Relaxed structures from a DFT study of WF6 adsorbed on β-Si3N4(0001) with 6.0 OH and 6.0 NH per nm²

They can include metastable forms and reference structures, such as a clean host or a free molecule. Learned potentials proposed many of the starting structures, and made any amorphous part.

A slab (F6H36N60O9Si45W), relaxed in r2SCAN+rVV10 with the first 60 atoms held:
157
Lattice="13.1581 0 0 -6.5791 11.3953 0 0 0 29" pbc="T T F"
H 10.907 0.976 5
H 6.859 1.361 5
H 1.971 1.461 5
H 4.328 4.775 5
H 0.28 5.159 5
H 8.55 5.26 5
H -2.251 8.573 5
H 6.859 8.957 5
H 1.971 9.058 5
H 4.546 1.866 5.36
H -0.657 2.727 5.36
H 9.268 3.005 5.359
H -2.033 5.664 5.36
H 5.922 6.525 5.36
H 2.689 6.803 5.359
H 4.546 9.463 5.36
H -0.657 10.323 5.36
H -3.89 10.602 5.359
N 8.772 0 6.197
Si 10.487 0.212 6.197
Si 7.731 1.379 6.197
Si 1.52 2.207 6.197
N -0.203 2.392 6.197
N 4.609 2.426 6.197
N 8.752 2.779 6.197
N 2.193 3.798 6.197
Si 3.908 4.011 6.197
Si 1.152 5.177 6.197
Si 8.099 6.006 6.197
N -1.97 6.225 6.197
N 6.376 6.191 6.197
N 2.173 6.577 6.197
N -4.386 7.597 6.197
Si -2.672 7.809 6.197
Si 7.731 8.975 6.197
Si 1.52 9.804 6.197
N -0.203 9.989 6.197
N 4.609 10.023 6.197
N -4.406 10.375 6.197
N 4.386 0 7.649
N 10.985 1.02 7.649
N 1.97 1.372 7.649
N 6.782 1.406 7.649
Si 5.059 1.591 7.649
Si -1.152 2.42 7.649
Si 9.251 3.586 7.649
N -2.193 3.799 7.649
N 4.406 4.818 7.649
N 0.203 5.205 7.649
N 8.549 5.171 7.649
Si -1.52 5.389 7.649
Si 5.427 6.218 7.649
Si 2.672 7.384 7.649
N 4.386 7.597 7.649
N -2.173 8.617 7.649
N 1.97 8.969 7.649
N 6.782 9.003 7.649
Si 5.059 9.188 7.649
Si -1.152 10.017 7.649
Si -3.908 11.183 7.649
Si 10.492 0.197 9.094
Si 7.733 1.373 9.098
Si 1.507 2.211 9.098
N -0.222 2.397 9.098
N 4.618 2.416 9.1
N 8.768 2.78 9.106
N 2.188 3.799 9.107
Si 3.907 4.003 9.101
Si 1.162 5.19 9.098
Si 8.079 6.012 9.094
N -1.968 6.208 9.103
N 6.358 6.188 9.101
N 2.183 6.591 9.098
N -4.386 7.595 9.119
Si -2.667 7.801 9.104
Si 7.739 8.99 9.1
Si 1.509 9.802 9.095
N -0.217 9.995 9.101
N 4.621 10.01 9.103
N -4.392 10.387 9.097
N 2.195 11.393 9.108
N 10.974 1.016 10.544
N 1.942 1.378 10.545
N 6.793 1.404 10.549
Si 9.271 3.626 10.519
N 4.379 4.813 10.545
N 0.22 5.23 10.548
N 8.534 5.169 10.547
N 1.976 8.979 10.535
N 6.8 9.028 10.547
N 4.383 0.004 10.65
Si 5.064 1.596 10.57
Si -1.148 2.403 10.566
Si -1.492 5.398 10.569
Si 5.409 6.195 10.569
Si 2.672 7.4 10.563
N -2.168 8.603 10.56
Si 5.084 9.179 10.567
Si -1.159 10.013 10.568
Si -3.914 11.207 10.56
N -2.188 3.798 10.676
N 4.389 7.597 10.659
N 4.588 2.483 11.943
N 6.428 6.194 11.933
N -0.135 10.021 11.933
Si 10.486 0.215 12.004
Si 7.655 1.251 12.031
Si 1.556 2.22 12.02
N -0.158 2.414 11.968
N 8.717 2.743 12.021
Si 3.895 4.031 12.029
Si 1.156 5.161 12.017
Si 8.107 6.038 11.999
N -2.015 6.253 11.971
N 2.172 6.543 11.971
Si -2.692 7.828 12.013
Si 7.721 8.962 12.019
Si 1.547 9.8 12.003
N 4.594 10.05 11.974
N -4.408 10.335 11.957
N 2.189 3.806 12.118
N -4.388 7.605 12.116
N 2.212 11.388 12.094
H 9.534 2.538 12.619
H -0.461 3.124 12.636
H 8.245 3.471 12.586
H -2.45 5.623 12.642
H -3.654 10.29 12.639
H 2.927 6.478 12.653
H 4.162 9.432 12.66
H 4.479 1.905 12.769
H 6.007 6.589 12.767
H -0.622 10.118 12.817
O 8.649 5.129 13.242
H 1.825 0.46 13.294
O 10.874 1.139 13.291
O 2.045 1.401 13.338
H 11.794 1.446 13.274
O 4.304 4.899 13.34
O 0.175 5.113 13.321
H -0.514 5.792 13.295
H 1.845 8.074 13.322
O -2.215 8.709 13.318
O 2.07 9.015 13.329
H 6.09 9.602 13.343
O 6.765 1.324 13.368
O 6.795 8.943 13.353
H 5.17 4.724 13.745
H 6.676 2.183 13.822
H -2.641 8.433 14.139
F 6.73 3.887 14.26
F 8.951 3.276 14.811
F 6.82 6.218 14.827
W 8.201 4.972 15.139
F 9.127 6.621 15.111
F 9.486 4.823 16.474
F 7.114 4.554 16.568

A slab (F6H36N60O9Si45W), relaxed in r2SCAN+rVV10 with the first 60 atoms held:
157
Lattice="13.1581 0 0 -6.5791 11.3953 0 0 0 29" pbc="T T F"
H 10.907 0.976 5
H 6.859 1.361 5
H 1.971 1.461 5
H 4.328 4.775 5
H 0.28 5.159 5
H 8.55 5.26 5
H -2.251 8.573 5
H 6.859 8.957 5
H 1.971 9.058 5
H 4.546 1.866 5.36
H -0.657 2.727 5.36
H 9.268 3.005 5.359
H -2.033 5.664 5.36
H 5.922 6.525 5.36
H 2.689 6.803 5.359
H 4.546 9.463 5.36
H -0.657 10.323 5.36
H -3.89 10.602 5.359
N 8.772 0 6.197
Si 10.487 0.212 6.197
Si 7.731 1.379 6.197
Si 1.52 2.207 6.197
N -0.203 2.392 6.197
N 4.609 2.426 6.197
N 8.752 2.779 6.197
N 2.193 3.798 6.197
Si 3.908 4.011 6.197
Si 1.152 5.177 6.197
Si 8.099 6.006 6.197
N -1.97 6.225 6.197
N 6.376 6.191 6.197
N 2.173 6.577 6.197
N -4.386 7.597 6.197
Si -2.672 7.809 6.197
Si 7.731 8.975 6.197
Si 1.52 9.804 6.197
N -0.203 9.989 6.197
N 4.609 10.023 6.197
N -4.406 10.375 6.197
N 4.386 0 7.649
N 10.985 1.02 7.649
N 1.97 1.372 7.649
N 6.782 1.406 7.649
Si 5.059 1.591 7.649
Si -1.152 2.42 7.649
Si 9.251 3.586 7.649
N -2.193 3.799 7.649
N 4.406 4.818 7.649
N 0.203 5.205 7.649
N 8.549 5.171 7.649
Si -1.52 5.389 7.649
Si 5.427 6.218 7.649
Si 2.672 7.384 7.649
N 4.386 7.597 7.649
N -2.173 8.617 7.649
N 1.97 8.969 7.649
N 6.782 9.003 7.649
Si 5.059 9.188 7.649
Si -1.152 10.017 7.649
Si -3.908 11.183 7.649
N 8.77 -0.001 9.11
Si 10.489 0.205 9.102
Si 7.741 1.387 9.099
Si 1.501 2.213 9.093
N -0.221 2.389 9.101
N 4.613 2.414 9.105
N 8.759 2.792 9.1
N 2.19 3.797 9.115
Si 3.909 4.008 9.104
Si 1.159 5.193 9.1
Si 8.088 6.003 9.095
N -1.96 6.21 9.102
N 6.363 6.197 9.1
N 2.184 6.591 9.096
N -4.384 7.594 9.107
Si -2.666 7.792 9.092
Si 7.735 8.971 9.098
Si 1.51 9.806 9.096
N -0.218 9.991 9.095
N 4.621 10.015 9.1
N -4.389 10.378 9.107
N 10.962 1.015 10.548
N 1.964 1.373 10.545
N 4.383 4.831 10.549
N 0.22 5.233 10.547
N 8.554 5.18 10.535
N -2.184 8.61 10.543
N 1.948 8.976 10.543
Si -3.88 11.225 10.52
N 6.8 1.41 10.556
Si 5.084 1.605 10.573
Si -1.163 2.397 10.572
Si 9.251 3.602 10.563
Si -1.496 5.379 10.567
Si 5.416 6.217 10.563
Si 2.668 7.407 10.559
N 4.384 7.606 10.647
N 6.797 9.001 10.55
Si 5.069 9.194 10.57
Si -1.149 9.997 10.558
N -2.19 3.796 10.662
N -2.181 11.391 10.668
N -0.136 2.396 11.928
N 4.588 2.49 11.937
N 6.439 6.22 11.929
N 4.599 10.08 11.944
Si 10.487 0.23 12.03
Si 7.741 1.357 12.005
Si 1.55 2.249 11.994
N 8.754 2.739 11.975
Si 3.896 4.036 12.009
Si 1.143 5.169 12.019
Si 8.121 6.001 12.002
N -1.988 6.248 11.973
N 2.167 6.548 11.962
Si -2.674 7.809 12.003
Si 7.656 8.85 12.034
Si 1.56 9.813 12.014
N -0.154 10.004 11.96
N -4.442 10.346 12.023
N 8.779 0.004 12.124
N 2.198 3.819 12.111
N -4.368 7.588 12.096
H 9.525 2.664 12.639
H 2.928 6.49 12.635
H -3.631 10.153 12.632
H -0.476 10.714 12.615
H -4.928 11.069 12.579
H -2.422 5.63 12.658
H 4.769 2.019 12.816
H -0.553 2.784 12.769
H 5.951 6.299 12.815
H 4.518 9.507 12.776
O 10.878 1.099 13.346
O 2.034 1.341 13.262
O 6.707 1.318 13.293
H 8.409 4.266 13.296
O 4.365 4.91 13.322
O 8.638 5.207 13.325
H -0.494 5.8 13.339
H 1.83 8.059 13.292
O -2.276 8.731 13.289
H -1.353 9.031 13.256
O 2.034 9.005 13.345
O 0.216 5.146 13.353
O 6.764 8.924 13.368
H 11.742 0.934 13.763
H 6.694 9.78 13.836
H 7.115 1.062 14.126
H 3.915 4.644 14.133
F 0.104 0.049 14.306
F -4.275 10.837 14.806
F 0.121 2.334 14.859
W 1.592 1.168 15.126
F 2.358 2.897 15.16
F 3.037 1.045 16.3
F 0.638 0.737 16.645

A slab (F6H36N60O9Si45W), relaxed in r2SCAN+rVV10 with the first 60 atoms held:
157
Lattice="13.1581 0 0 -6.5791 11.3953 0 0 0 29" pbc="T T F"
H 10.907 0.976 5
H 6.859 1.361 5
H 1.971 1.461 5
H 4.328 4.775 5
H 0.28 5.159 5
H 8.55 5.26 5
H -2.251 8.573 5
H 6.859 8.957 5
H 1.971 9.058 5
H 4.546 1.866 5.36
H -0.657 2.727 5.36
H 9.268 3.005 5.359
H -2.033 5.664 5.36
H 5.922 6.525 5.36
H 2.689 6.803 5.359
H 4.546 9.463 5.36
H -0.657 10.323 5.36
H -3.89 10.602 5.359
N 8.772 0 6.197
Si 10.487 0.212 6.197
Si 7.731 1.379 6.197
Si 1.52 2.207 6.197
N -0.203 2.392 6.197
N 4.609 2.426 6.197
N 8.752 2.779 6.197
N 2.193 3.798 6.197
Si 3.908 4.011 6.197
Si 1.152 5.177 6.197
Si 8.099 6.006 6.197
N -1.97 6.225 6.197
N 6.376 6.191 6.197
N 2.173 6.577 6.197
N -4.386 7.597 6.197
Si -2.672 7.809 6.197
Si 7.731 8.975 6.197
Si 1.52 9.804 6.197
N -0.203 9.989 6.197
N 4.609 10.023 6.197
N -4.406 10.375 6.197
N 4.386 0 7.649
N 10.985 1.02 7.649
N 1.97 1.372 7.649
N 6.782 1.406 7.649
Si 5.059 1.591 7.649
Si -1.152 2.42 7.649
Si 9.251 3.586 7.649
N -2.193 3.799 7.649
N 4.406 4.818 7.649
N 0.203 5.205 7.649
N 8.549 5.171 7.649
Si -1.52 5.389 7.649
Si 5.427 6.218 7.649
Si 2.672 7.384 7.649
N 4.386 7.597 7.649
N -2.173 8.617 7.649
N 1.97 8.969 7.649
N 6.782 9.003 7.649
Si 5.059 9.188 7.649
Si -1.152 10.017 7.649
Si -3.908 11.183 7.649
N 8.773 -0.001 9.121
Si 10.493 0.203 9.104
Si 7.74 1.394 9.1
Si 1.511 2.205 9.094
N -0.215 2.398 9.098
N 4.622 2.413 9.104
N 8.766 2.791 9.097
N 2.197 3.796 9.106
Si 3.915 3.995 9.095
Si 1.155 5.17 9.095
Si 8.085 6.01 9.098
N -1.961 6.215 9.098
N 6.356 6.198 9.1
N 2.186 6.581 9.109
N 8.767 7.598 9.107
Si -2.672 7.802 9.101
Si 7.739 8.988 9.099
Si 1.501 9.811 9.092
N -0.22 9.988 9.1
N 4.611 10.004 9.106
N -4.396 10.388 9.098
N 1.979 1.379 10.531
N 6.802 1.431 10.549
N 4.395 4.816 10.544
N 0.211 5.19 10.541
N 8.523 5.179 10.544
Si 2.684 7.425 10.527
N -2.197 8.613 10.544
N 1.956 8.973 10.548
N 10.994 1.008 10.557
Si 5.085 1.583 10.569
Si -1.156 2.418 10.564
Si 9.244 3.613 10.559
N 10.962 3.801 10.648
Si -1.516 5.392 10.567
Si 5.429 6.204 10.57
N 6.797 9.025 10.55
Si 5.085 9.196 10.576
Si -1.168 9.994 10.569
Si -3.905 11.195 10.562
N 4.391 0 10.661
N 4.384 7.595 10.687
N -0.126 2.433 11.924
N -1.986 6.281 11.938
N -0.145 9.994 11.932
Si 10.476 0.236 12.01
Si 7.723 1.373 12.02
Si 1.555 2.197 11.999
N 4.602 2.456 11.976
N 8.749 2.747 11.958
Si 3.913 4.017 12.008
Si 1.065 5.018 12.023
Si 8.136 6.021 12.021
N 6.423 6.214 11.968
N 2.085 6.548 12.023
Si -2.68 7.828 12.027
Si 7.735 8.957 12.02
Si 1.533 9.849 11.994
N 4.57 10.057 11.976
N -4.407 10.34 11.971
N 8.779 0.021 12.127
N 2.222 3.783 12.087
N -4.385 7.605 12.116
H 1.499 7.229 12.527
H 9.506 2.703 12.637
H 6.114 6.912 12.645
H 4.168 1.839 12.663
H 2.865 6.406 12.685
H 4.162 9.433 12.671
H -3.652 10.275 12.653
H -0.609 2.545 12.808
H -2.075 5.709 12.77
H -0.567 10.38 12.77
O 2.116 8.988 13.249
H 1.846 0.471 13.318
O 10.97 1.138 13.297
O 2.072 1.413 13.327
H 8.4 4.265 13.299
O 4.288 4.936 13.299
H 5.206 5.244 13.306
O 8.626 5.204 13.34
O -2.257 8.688 13.34
O 6.772 8.89 13.334
O 6.801 1.344 13.357
H 6.092 2 13.352
O 0.159 5.066 13.351
H 6.079 9.562 13.363
H -1.378 8.512 13.717
H 0.114 5.91 13.839
H 10.582 0.896 14.144
F 0.212 7.619 14.145
F 0.371 9.872 14.803
F 2.316 6.814 14.851
W 1.735 8.596 15.096
F 3.621 8.724 15.115
F 2.118 9.919 16.347
F 0.857 7.847 16.536

A slab (F6H36N60O9Si45W), relaxed in r2SCAN+rVV10 with the first 60 atoms held:
157
Lattice="13.1581 0 0 -6.5791 11.3953 0 0 0 29" pbc="T T F"
H 10.907 0.976 5
H 6.859 1.361 5
H 1.971 1.461 5
H 4.328 4.775 5
H 0.28 5.159 5
H 8.55 5.26 5
H -2.251 8.573 5
H 6.859 8.957 5
H 1.971 9.058 5
H 4.546 1.866 5.36
H -0.657 2.727 5.36
H 9.268 3.005 5.359
H -2.033 5.664 5.36
H 5.922 6.525 5.36
H 2.689 6.803 5.359
H 4.546 9.463 5.36
H -0.657 10.323 5.36
H -3.89 10.602 5.359
N 8.772 0 6.197
Si 10.487 0.212 6.197
Si 7.731 1.379 6.197
Si 1.52 2.207 6.197
N -0.203 2.392 6.197
N 4.609 2.426 6.197
N 8.752 2.779 6.197
N 2.193 3.798 6.197
Si 3.908 4.011 6.197
Si 1.152 5.177 6.197
Si 8.099 6.006 6.197
N -1.97 6.225 6.197
N 6.376 6.191 6.197
N 2.173 6.577 6.197
N -4.386 7.597 6.197
Si -2.672 7.809 6.197
Si 7.731 8.975 6.197
Si 1.52 9.804 6.197
N -0.203 9.989 6.197
N 4.609 10.023 6.197
N -4.406 10.375 6.197
N 4.386 0 7.649
N 10.985 1.02 7.649
N 1.97 1.372 7.649
N 6.782 1.406 7.649
Si 5.059 1.591 7.649
Si -1.152 2.42 7.649
Si 9.251 3.586 7.649
N -2.193 3.799 7.649
N 4.406 4.818 7.649
N 0.203 5.205 7.649
N 8.549 5.171 7.649
Si -1.52 5.389 7.649
Si 5.427 6.218 7.649
Si 2.672 7.384 7.649
N 4.386 7.597 7.649
N -2.173 8.617 7.649
N 1.97 8.969 7.649
N 6.782 9.003 7.649
Si 5.059 9.188 7.649
Si -1.152 10.017 7.649
Si -3.908 11.183 7.649
N 8.772 0 9.119
Si 10.492 0.199 9.098
Si 7.74 1.391 9.098
Si 1.504 2.209 9.098
N -0.222 2.397 9.101
N 4.613 2.408 9.1
N 8.766 2.792 9.101
N 2.193 3.798 9.119
Si 3.913 3.996 9.098
Si 1.16 5.189 9.098
Si 8.084 6.008 9.098
N -1.965 6.207 9.101
N 6.359 6.195 9.099
N 2.186 6.589 9.099
N -4.386 7.597 9.119
Si -2.665 7.795 9.098
Si 7.74 8.988 9.098
Si 1.504 9.806 9.098
N -0.221 9.994 9.1
N 4.613 10.006 9.099
N -4.393 10.388 9.1
N 10.994 0.995 10.55
N 1.945 1.377 10.549
N 6.799 1.426 10.549
N 4.416 4.793 10.548
N 0.22 5.226 10.55
N 8.523 5.175 10.55
N -2.165 8.593 10.549
N 1.943 8.973 10.548
N 6.799 9.025 10.548
Si 5.079 1.587 10.564
Si -1.164 2.405 10.566
Si 9.244 3.604 10.566
Si -1.501 5.386 10.566
Si 5.414 6.204 10.562
Si 2.666 7.403 10.562
Si 5.079 9.184 10.562
Si -1.165 10.002 10.564
Si -3.914 11.202 10.564
N 4.386 0 10.665
N -2.193 3.799 10.667
N 4.386 7.597 10.66
Si 10.469 0.22 12.015
Si 7.73 1.358 12.017
Si 1.538 2.218 12.017
N -0.164 2.414 11.968
N 4.57 2.446 11.97
N 8.752 2.734 11.968
Si 3.892 4.021 12.016
Si 1.154 5.158 12.015
Si 8.114 6.018 12.015
N -2.009 6.247 11.968
N 6.41 6.219 11.967
N 2.181 6.533 11.967
Si -2.69 7.82 12.017
Si 7.729 8.957 12.016
Si 1.537 9.813 12.016
N -0.167 10.013 11.97
N 4.567 10.039 11.967
N -4.404 10.332 11.97
N 2.195 3.799 12.142
N -4.387 7.598 12.142
N 2.192 11.394 12.142
H 4.106 1.826 12.634
H 2.95 6.441 12.63
H 6.106 6.932 12.631
H 4.102 9.419 12.63
H -3.635 10.239 12.634
H -0.472 10.725 12.634
H 9.505 2.661 12.651
H -0.477 3.104 12.65
H -2.451 5.631 12.65
H 5.263 5.202 13.248
H 1.874 8.036 13.25
H 6.021 9.553 13.249
H 1.872 0.443 13.256
O 10.925 1.075 13.327
O 6.75 1.312 13.321
O 2.068 1.392 13.321
H 11.845 1.376 13.278
H 6.027 1.955 13.257
H 8.426 4.249 13.281
O 4.346 4.893 13.319
O 0.186 5.126 13.326
O 8.627 5.196 13.327
H -0.536 5.771 13.277
O -2.24 8.692 13.321
O 6.748 8.913 13.319
H -1.321 8.996 13.257
O 2.065 8.985 13.319
F 9.616 3.138 15.049
F -0.951 2.961 15.059
F -2.091 5.294 15.05
W 10.959 3.8 16.125
F 10.859 2.303 17.18
F -0.858 4.468 17.182
F 9.704 4.634 17.17
